Relaxed structures: P63/mmc Ti2AlC(0001) on Fm-3m Cu(111)

9 cells of Ti2AlC(0001) on 13 of Cu(111), with [2-1-10] along [3-41]; the film is strained by −0.6% and −0.6% in the plane and +0.4% along its normal. The learned potential PET-MAD placed the film on the substrate, for up to three pairs of terminations. DFT then relaxed up to 6 Å on each side of the interface, with the rest of the substrate held and the rest of the film rigid, and the same atoms of each slab alone.

The interface (18 Al, 18 C, 78 Cu and 36 Ti atoms), relaxed in r2SCAN+rVV10:
150
Lattice="-2.5239 8.7432 0 -6.3098 -6.5574 0 0 0 38.4" pbc="T T F"
Cu -6.309 -3.648 7.287
Cu -3.785 -3.648 7.287
Cu -7.571 -1.462 7.287
Cu -5.047 -1.462 7.287
Cu -2.523 -1.462 7.287
Cu -6.309 0.724 7.287
Cu -3.785 0.724 7.287
Cu -1.261 0.724 7.287
Cu -7.571 2.909 7.287
Cu -5.047 2.909 7.287
Cu -2.523 2.909 7.287
Cu -3.785 5.095 7.287
Cu -2.523 7.281 7.287
Cu -6.31 -5.106 9.315
Cu -5.048 -2.92 9.315
Cu -6.31 -0.734 9.315
Cu -3.786 -0.734 9.315
Cu -1.262 -0.734 9.315
Cu -7.572 1.452 9.315
Cu -5.048 1.452 9.315
Cu -2.524 1.452 9.315
Cu -6.31 3.638 9.315
Cu -3.786 3.638 9.315
Cu -1.262 3.638 9.315
Cu -5.048 5.823 9.315
Cu -2.524 5.823 9.315
Cu -5.043 -4.369 11.347
Cu -6.305 -2.184 11.347
Cu -3.781 -2.184 11.347
Cu -7.567 0.002 11.347
Cu -5.043 0.002 11.347
Cu -2.519 0.002 11.347
Cu -8.829 2.188 11.347
Cu -6.305 2.188 11.347
Cu -3.781 2.188 11.347
Cu -1.257 2.188 11.347
Cu -5.043 4.374 11.347
Cu -2.519 4.374 11.347
Cu -3.781 6.559 11.347
Cu -6.306 -3.631 13.415
Cu -3.786 -3.639 13.412
Cu -5.042 -1.455 13.411
Cu -2.513 -1.461 13.396
Cu -7.567 -1.44 13.4
Cu -6.322 0.727 13.384
Cu -3.779 0.726 13.373
Cu -1.254 0.731 13.389
Cu -7.584 2.919 13.398
Cu -5.058 2.919 13.374
Cu -2.517 2.934 13.375
Cu -3.783 5.117 13.385
Cu -2.526 7.293 13.396
Cu -3.726 -0.739 15.424
Cu -1.244 -0.717 15.45
Cu -5.053 1.436 15.362
Cu -7.591 1.455 15.444
Cu -2.505 1.493 15.371
Cu -6.359 3.62 15.433
Cu -3.812 3.677 15.373
Cu -1.269 3.718 15.443
Cu -6.341 -5.07 15.47
Cu -5.039 -2.904 15.486
Cu -6.286 -0.706 15.465
Cu -5.04 5.817 15.469
Cu -2.528 5.863 15.455
Cu -3.82 2.208 17.312
Cu -4.831 -0.035 17.475
Cu -2.365 0.178 17.477
Cu -6.275 1.978 17.47
Cu -1.353 2.411 17.503
Cu -5.215 4.234 17.499
Cu -2.746 4.453 17.496
Cu -5.135 -4.387 17.573
Cu -3.713 -2.213 17.565
Cu -6.276 -2.111 17.569
Cu -7.576 -0.07 17.555
Cu -8.768 2.205 17.556
Cu -3.816 6.637 17.564
Ti -4.981 -2.911 19.765
Ti -2.889 -0.76 19.762
Ti -5.849 -0.007 19.76
Ti -0.753 1.451 19.758
Ti -3.71 2.192 19.755
Ti -6.683 2.948 19.757
Ti -1.587 4.377 19.76
Ti -4.557 5.125 19.765
Ti -2.46 7.288 19.776
C -6.66 -3.401 20.918
C -4.569 -1.208 20.914
C -7.506 -0.482 20.922
C -2.457 0.97 20.888
C -5.404 1.711 20.882
C -8.344 2.435 20.917
C -3.291 3.893 20.892
C -6.238 4.627 20.916
C -4.141 6.807 20.923
Ti -5.397 -4.607 22.071
Ti -3.303 -2.422 22.074
Ti -6.243 -1.699 22.072
Ti -1.198 -0.236 22.064
Ti -4.142 0.493 22.052
Ti -7.079 1.22 22.062
Ti -2.037 2.672 22.055
Ti -4.976 3.403 22.054
Ti -2.878 5.586 22.066
Al -4.982 -2.917 24.339
Al -2.879 -0.731 24.339
Al -5.824 -0.002 24.339
Al -0.776 1.455 24.339
Al -3.72 2.184 24.339
Al -6.665 2.912 24.339
Al -1.617 4.369 24.339
Al -4.562 5.098 24.339
Al -2.458 7.284 24.339
Ti -5.402 -4.616 26.592
Ti -3.298 -2.43 26.592
Ti -6.243 -1.702 26.592
Ti -1.195 -0.245 26.592
Ti -4.14 0.484 26.592
Ti -7.084 1.212 26.592
Ti -2.036 2.67 26.592
Ti -4.981 3.398 26.592
Ti -2.878 5.584 26.592
C -6.662 -3.402 27.744
C -4.559 -1.216 27.744
C -7.504 -0.488 27.744
C -2.456 0.969 27.744
C -5.4 1.698 27.744
C -8.345 2.427 27.744
C -3.297 3.884 27.744
C -6.242 4.612 27.744
C -4.138 6.798 27.744
Ti -4.979 -2.916 28.911
Ti -2.876 -0.73 28.911
Ti -5.821 -0.002 28.911
Ti -0.773 1.456 28.911
Ti -3.717 2.184 28.911
Ti -6.662 2.913 28.911
Ti -1.614 4.37 28.911
Ti -4.559 5.099 28.911
Ti -2.455 7.284 28.911
Al -5.396 -4.615 31.151
Al -3.292 -2.429 31.151
Al -6.237 -1.7 31.151
Al -1.189 -0.243 31.151
Al -4.134 0.485 31.151
Al -7.078 1.214 31.151
Al -2.03 2.671 31.151
Al -4.975 3.4 31.151
Al -2.872 5.585 31.151

The strained slab of P63/mmc Ti2AlC(0001) alone (18 Al, 18 C and 36 Ti atoms), relaxed in r2SCAN+rVV10:
72
Lattice="-2.5239 8.7432 0 -6.3098 -6.5574 0 0 0 25.6" pbc="T T F"
Ti -4.975 -2.911 7.109
Ti -2.872 -0.725 7.109
Ti -5.816 0.004 7.109
Ti -0.768 1.461 7.109
Ti -3.713 2.19 7.109
Ti -6.658 2.918 7.109
Ti -1.61 4.375 7.109
Ti -4.554 5.104 7.109
Ti -2.451 7.29 7.109
C -6.658 -3.398 8.237
C -4.555 -1.212 8.237
C -7.5 -0.484 8.237
C -2.452 0.973 8.237
C -5.396 1.702 8.237
C -8.341 2.431 8.237
C -3.293 3.888 8.237
C -6.238 4.616 8.237
C -4.134 6.802 8.237
Ti -5.396 -4.612 9.412
Ti -3.293 -2.426 9.412
Ti -6.237 -1.698 9.412
Ti -1.19 -0.24 9.412
Ti -4.134 0.488 9.412
Ti -7.079 1.217 9.412
Ti -2.031 2.674 9.412
Ti -4.976 3.403 9.412
Ti -2.872 5.588 9.412
Al -4.977 -2.917 11.683
Al -2.874 -0.731 11.683
Al -5.819 -0.003 11.683
Al -0.771 1.455 11.683
Al -3.715 2.183 11.683
Al -6.66 2.912 11.683
Al -1.612 4.369 11.683
Al -4.557 5.098 11.683
Al -2.453 7.283 11.683
Ti -5.396 -4.617 13.936
Ti -3.293 -2.431 13.936
Ti -6.238 -1.702 13.936
Ti -1.19 -0.245 13.936
Ti -4.135 0.484 13.936
Ti -7.079 1.212 13.936
Ti -2.031 2.669 13.936
Ti -4.976 3.398 13.936
Ti -2.873 5.584 13.936
C -6.657 -3.402 15.088
C -4.554 -1.217 15.088
C -7.499 -0.488 15.088
C -2.451 0.969 15.088
C -5.395 1.698 15.088
C -8.34 2.426 15.088
C -3.292 3.883 15.088
C -6.237 4.612 15.088
C -4.133 6.798 15.088
Ti -4.974 -2.916 16.255
Ti -2.871 -0.731 16.255
Ti -5.816 -0.002 16.255
Ti -0.768 1.455 16.255
Ti -3.712 2.184 16.255
Ti -6.657 2.912 16.255
Ti -1.609 4.37 16.255
Ti -4.554 5.098 16.255
Ti -2.45 7.284 16.255
Al -5.391 -4.615 18.495
Al -3.287 -2.429 18.495
Al -6.232 -1.701 18.495
Al -1.184 -0.244 18.495
Al -4.129 0.485 18.495
Al -7.073 1.214 18.495
Al -2.025 2.671 18.495
Al -4.97 3.399 18.495
Al -2.867 5.585 18.495

The interface (18 Al, 18 C, 78 Cu and 36 Ti atoms), relaxed in r2SCAN+rVV10:
150
Lattice="-2.5239 8.7432 0 -6.3098 -6.5574 0 0 0 38.4" pbc="T T F"
Cu -6.309 -3.648 7.363
Cu -3.785 -3.648 7.363
Cu -7.571 -1.462 7.363
Cu -5.047 -1.462 7.363
Cu -2.523 -1.462 7.363
Cu -6.309 0.724 7.363
Cu -3.785 0.724 7.363
Cu -1.261 0.724 7.363
Cu -7.571 2.909 7.363
Cu -5.047 2.909 7.363
Cu -2.523 2.909 7.363
Cu -3.785 5.095 7.363
Cu -2.523 7.281 7.363
Cu -6.31 -5.106 9.39
Cu -5.048 -2.92 9.39
Cu -6.31 -0.734 9.39
Cu -3.786 -0.734 9.39
Cu -1.262 -0.734 9.39
Cu -7.572 1.452 9.39
Cu -5.048 1.452 9.39
Cu -2.524 1.452 9.39
Cu -6.31 3.638 9.39
Cu -3.786 3.638 9.39
Cu -1.262 3.638 9.39
Cu -5.048 5.823 9.39
Cu -2.524 5.823 9.39
Cu -5.043 -4.369 11.423
Cu -6.305 -2.184 11.423
Cu -3.781 -2.184 11.423
Cu -7.567 0.002 11.423
Cu -5.043 0.002 11.423
Cu -2.519 0.002 11.423
Cu -8.829 2.188 11.423
Cu -6.305 2.188 11.423
Cu -3.781 2.188 11.423
Cu -1.257 2.188 11.423
Cu -5.043 4.374 11.423
Cu -2.519 4.374 11.423
Cu -3.781 6.559 11.423
Cu -5.048 2.928 13.435
Cu -6.321 -3.635 13.5
Cu -3.793 -3.627 13.47
Cu -5.044 -1.454 13.498
Cu -7.567 -1.437 13.496
Cu -2.519 -1.441 13.48
Cu -6.313 0.736 13.47
Cu -3.776 0.726 13.458
Cu -1.263 0.728 13.479
Cu -7.592 2.919 13.46
Cu -2.519 2.927 13.466
Cu -3.781 5.134 13.454
Cu -2.531 7.303 13.481
Cu -5.008 1.473 15.448
Cu -6.341 3.625 15.445
Cu -3.802 3.71 15.436
Cu -6.335 -5.107 15.549
Cu -3.759 -0.708 15.548
Cu -7.583 1.458 15.518
Cu -2.501 1.489 15.502
Cu -5.077 5.869 15.505
Cu -2.549 5.889 15.546
Cu -5.075 -2.923 15.562
Cu -6.285 -0.699 15.56
Cu -1.271 -0.705 15.591
Cu -1.287 3.699 15.56
Cu -3.738 2.33 17.442
Cu -5.161 4.365 17.436
Cu -6.223 2.114 17.465
Cu -5.045 -4.479 17.587
Cu -3.87 -2.181 17.614
Cu -7.546 -0.03 17.619
Cu -4.936 0.077 17.589
Cu -1.223 2.289 17.619
Cu -2.644 4.476 17.583
Cu -6.319 -2.15 17.669
Cu -2.475 0.151 17.695
Cu -8.772 2.112 17.704
Cu -3.932 6.581 17.692
Al -5.049 -3.25 19.69
Al -2.936 -1.223 19.716
Al -6.048 -0.474 19.688
Al -0.967 0.97 19.722
Al -3.904 1.492 19.666
Al -6.972 2.617 19.674
Al -1.622 3.832 19.689
Al -4.419 4.741 19.666
Al -2.544 6.915 19.718
Ti -6.762 -3.863 21.946
Ti -4.677 -1.655 21.947
Ti -7.631 -0.947 21.947
Ti -5.535 1.246 21.93
Ti -3.401 3.417 21.924
Ti -6.349 4.174 21.927
Ti -2.57 0.51 21.958
Ti -8.47 1.977 21.961
Ti -4.25 6.353 21.958
C -5.506 -5.068 23.1
C -3.413 -2.88 23.097
C -6.358 -2.157 23.101
C -1.311 -0.699 23.119
C -4.262 0.036 23.1
C -7.204 0.755 23.1
C -2.147 2.213 23.097
C -5.095 2.944 23.074
C -2.995 5.12 23.098
Ti -5.093 -3.37 24.245
Ti -5.941 -0.455 24.245
Ti -3.837 1.733 24.239
Ti -6.773 2.459 24.241
Ti -1.731 3.911 24.244
Ti -4.677 4.638 24.239
Ti -2.998 -1.184 24.252
Ti -0.886 1.004 24.253
Ti -2.573 6.824 24.253
Al -6.78 -3.861 26.527
Al -4.677 -1.675 26.527
Al -7.621 -0.947 26.527
Al -2.573 0.51 26.527
Al -5.518 1.239 26.527
Al -8.463 1.968 26.527
Al -3.415 3.425 26.527
Al -6.359 4.153 26.527
Al -4.256 6.339 26.527
Ti -5.093 -3.375 28.79
Ti -2.99 -1.189 28.79
Ti -5.935 -0.461 28.79
Ti -0.887 0.996 28.79
Ti -3.831 1.725 28.79
Ti -6.776 2.454 28.79
Ti -1.728 3.911 28.79
Ti -4.673 4.639 28.79
Ti -2.569 6.825 28.79
C -5.513 -5.076 29.942
C -3.41 -2.89 29.942
C -6.354 -2.162 29.942
C -1.307 -0.704 29.942
C -4.251 0.024 29.942
C -7.196 0.753 29.942
C -2.148 2.21 29.942
C -5.093 2.939 29.942
C -2.989 5.124 29.942
Ti -6.776 -3.862 31.103
Ti -4.673 -1.676 31.103
Ti -7.618 -0.948 31.103
Ti -2.57 0.509 31.103
Ti -5.514 1.238 31.103
Ti -8.459 1.967 31.103
Ti -3.411 3.424 31.103
Ti -6.356 4.152 31.103
Ti -4.252 6.338 31.103

The strained slab of P63/mmc Ti2AlC(0001) alone (18 Al, 18 C and 36 Ti atoms), relaxed in r2SCAN+rVV10:
72
Lattice="-2.5239 8.7432 0 -6.3098 -6.5574 0 0 0 25.6" pbc="T T F"
Al -5.096 -3.366 7.104
Al -2.993 -1.18 7.104
Al -5.938 -0.451 7.104
Al -0.889 1.006 7.104
Al -3.834 1.734 7.104
Al -6.779 2.463 7.104
Al -1.731 3.92 7.104
Al -4.675 4.649 7.104
Al -2.573 6.835 7.104
Ti -6.781 -3.856 9.332
Ti -4.678 -1.67 9.332
Ti -7.622 -0.942 9.332
Ti -2.574 0.515 9.332
Ti -5.519 1.244 9.332
Ti -8.463 1.973 9.332
Ti -3.416 3.43 9.332
Ti -6.36 4.158 9.332
Ti -4.257 6.344 9.332
C -5.519 -5.071 10.498
C -3.416 -2.885 10.498
C -6.36 -2.157 10.497
C -1.312 -0.699 10.498
C -4.257 0.029 10.498
C -7.202 0.758 10.498
C -2.154 2.215 10.498
C -5.098 2.944 10.498
C -2.995 5.129 10.498
Ti -5.098 -3.371 11.637
Ti -2.995 -1.185 11.637
Ti -5.94 -0.456 11.637
Ti -0.892 1.001 11.637
Ti -3.837 1.729 11.637
Ti -6.781 2.458 11.637
Ti -1.733 3.915 11.637
Ti -4.678 4.644 11.637
Ti -2.575 6.83 11.637
Al -6.784 -3.858 13.919
Al -4.681 -1.673 13.919
Al -7.625 -0.944 13.919
Al -2.577 0.513 13.919
Al -5.522 1.242 13.919
Al -8.466 1.97 13.919
Al -3.419 3.428 13.919
Al -6.363 4.156 13.919
Al -4.26 6.342 13.919
Ti -5.097 -3.372 16.182
Ti -2.994 -1.187 16.182
Ti -5.938 -0.458 16.182
Ti -0.891 0.999 16.182
Ti -3.835 1.728 16.182
Ti -6.78 2.456 16.182
Ti -1.732 3.914 16.182
Ti -4.676 4.642 16.182
Ti -2.573 6.828 16.182
C -5.517 -5.073 17.333
C -3.414 -2.887 17.333
C -6.358 -2.159 17.333
C -1.31 -0.702 17.333
C -4.255 0.027 17.333
C -7.2 0.756 17.333
C -2.152 2.213 17.333
C -5.096 2.941 17.333
C -2.993 5.127 17.333
Ti -6.78 -3.859 18.495
Ti -4.677 -1.674 18.495
Ti -7.621 -0.945 18.495
Ti -2.574 0.512 18.495
Ti -5.518 1.241 18.495
Ti -8.463 1.969 18.495
Ti -3.415 3.427 18.495
Ti -6.359 4.155 18.495
Ti -4.256 6.341 18.495
